Orthorhombic La2GaSn from first principles

This crystal was built from Sr2GaSn (Amm2; itself a constructed crystal) by replacing Sr by La.

How was it computed?
The geometry is from r2SCAN (our DFT code, 500 eV cutoff) under symmetry constraints. Values from PBEsol (our DFT code) follow a separate relaxation.

Computing times, on virtual CPUs of a shared AMD EPYC server
Method | k-points | One run
r2SCAN (our DFT code) | 9×9×9 | 1.8 min on 1 CPU
PBEsol (our DFT code) | 9×9×9 | 53 s on 1 CPU
MS-PBEl (VASP) | 9×9×9 | not given
r2SCAN+D3(BJ) (VASP) | 9×9×9 | not given
HSE06 (our DFT code) | 7×7×7 | 1.9 min on 4 CPUs
One run is the wall time to compute the 4-atom cell from scratch, at fixed geometry with those k-points, plus any analysis of its bands, orbitals and charges, which differs between methods.

The plasma energy is the unscreened one, from the bands' slopes on the Fermi surface, which was sampled on a fine grid of its own, and not on the k-mesh. It is not the plasmon's energy, which is shifted by transitions between bands. Among metals that have been measured, Drude fits to optical data mostly come within 10% of such values for simple and noble metals. They are up to about 40% lower for transition metals and their compounds, and lower still for strongly correlated ones. The mean over directions is a root mean square. The resistivity is only the part that phonons cause in a perfect, ordered crystal, by the Boltzmann equation with harmonic phonons and no thermal expansion. In tests, half of 74 compounds measured 1.1 to 2 times r2SCAN's value, or 1.2 to 2.1 times PBEsol's, in part from their defects. A quarter measured more, carbides often several times as much, and a few about a third less than was computed. With a mean free path under about 3 nm a real metal's resistivity begins to saturate. That is left out, and may be why PBEsol puts titanium's and vanadium's about 25% high. Vanadium's is 60% high in r2SCAN, which makes its coupling too strong. The mean over directions is the inverse of the mean conductivity, and is near a polycrystal's value.

What does the calculation predict?
Method | Formation energy (eV/atom) | Volume per atom (Å³) | Resistivity from phonons at 300 K (mean over directions), in μΩ cm | Drude plasma energy (mean over directions), in eV
r2SCAN | −0.821 | 30.38 | 96.4 | 2.71
PBEsol | −0.724 | 29.03 | 88.2 | 2.71

It has no band gap in r2SCAN, and the states at the Fermi level are mainly La d. It has none in HSE06 either.

What is known of its stability?
At 0 K, r2SCAN finds no imaginary vibration in a supercell of 108 atoms.

Where are the atoms?
The crystal is orthorhombic (Amm2). Its primitive cell in extended XYZ format, in Å:
4
Lattice="4.3401 0 0 0 2.3714 5.9039 0 -2.3714 5.9039" pbc="T T T"
Ga 0 0 3.307
La 0 0 0.024
La 2.17 0 8.531
Sn 2.17 0 5.111